Relaxed point defects in Ir7Cu (Fm-3m)

Each is one defect in a periodic cell, named by the atoms that it adds and removes. Nearby atoms may have rearranged, and its site needn't be the most stable one. Unless it was free, the lattice is the bulk crystal's, which may come from another functional.

One Cu vacancy (Cu5Ir42), relaxed in r2SCAN:
47
Lattice="7.6489 -3.8245 3.8245 7.6489 3.8245 -3.8245 -3.8245 3.8245 7.6489" pbc="T T T"
Ir 7.653 -0.008 0.02
Ir 1.926 1.909 0.014
Ir 5.744 1.904 0.001
Ir 9.566 1.895 -0.01
Cu 7.661 3.816 -0.01
Ir 5.741 5.73 0.001
Ir 7.668 -1.901 1.932
Ir 1.919 -0.014 1.905
Ir 5.729 0.027 1.92
Ir 9.556 -0.007 1.911
Ir 13.387 -0.003 1.903
Ir 0.014 1.907 1.902
Ir 3.869 1.894 1.936
Ir 7.618 1.918 1.913
Ir 11.481 1.902 1.911
Ir 5.753 3.792 1.92
Ir 7.655 -3.812 3.822
Ir 5.745 -1.892 3.819
Ir 3.845 -0.024 3.818
Ir 11.47 -0.01 3.8
Cu 7.575 0.076 3.83
Ir 1.94 1.903 3.815
Ir 9.543 1.898 3.826
Ir 3.861 3.782 3.809
Ir 7.663 3.801 3.809
Ir 5.742 5.703 3.817
Ir 1.921 -0.006 5.732
Ir 5.723 0.002 5.747
Ir 9.561 -0.011 5.724
Ir 0.01 1.903 5.73
Ir 3.876 1.889 5.69
Ir 7.627 1.918 5.729
Ir 11.474 1.909 5.727
Ir -1.908 3.811 5.733
Ir 1.925 3.813 5.731
Ir 5.753 3.766 5.683
Ir 9.564 3.819 5.737
Ir 0.002 5.73 5.731
Ir 3.821 5.715 5.715
Ir 7.653 5.723 5.734
Cu 3.816 0 7.649
Ir 7.642 -0.005 7.644
Ir 1.922 1.905 7.641
Ir 5.73 1.909 7.624
Ir 9.55 1.907 7.633
Cu 0.004 3.812 7.646
Cu 7.651 3.816 7.639

One interstitial H atom (Cu4HIr28), relaxed in r2SCAN with the lattice free:
33
Lattice="0.0025 0.0025 -7.6652 7.6677 0.0051 -7.6677 0 -7.6627 -7.6627" pbc="T T T"
Ir 5.693 -7.632 -17.191
Ir 5.75 -3.836 -17.248
Ir 5.752 -5.746 -15.331
Cu 7.664 -3.844 -15.32
Ir 5.75 -1.916 -15.327
Ir 3.839 -5.746 -13.418
Ir 5.752 -3.833 -13.417
Cu 0.087 -7.579 -11.585
Ir 1.935 -5.731 -11.503
Ir 5.751 -5.746 -11.504
Ir 0.005 -3.842 -11.503
Cu 3.819 -3.846 -11.496
Ir 5.693 -1.973 -11.532
H 6.776 -0.89 -10.611
Ir 0.004 -5.749 -9.583
Ir 3.83 -5.749 -9.584
Ir 1.917 -3.835 -9.584
Ir 3.827 -1.918 -9.583
Ir 0.031 -1.975 -9.526
Ir 1.917 -5.748 -7.671
Ir 3.833 -3.833 -7.668
Ir 1.917 -1.917 -7.665
Ir 0.005 0.002 -7.659
Cu 3.819 -0.004 -7.655
Ir 0.003 -5.733 -5.767
Ir 1.917 -3.83 -5.752
Ir 0.004 -1.918 -5.752
Ir 3.83 -1.917 -5.752
Ir 1.935 0.003 -5.77
Ir 5.751 0.004 -5.755
Ir 1.917 -1.918 -3.839
Ir 3.824 0.002 -3.84
Ir 1.917 0.001 -1.921
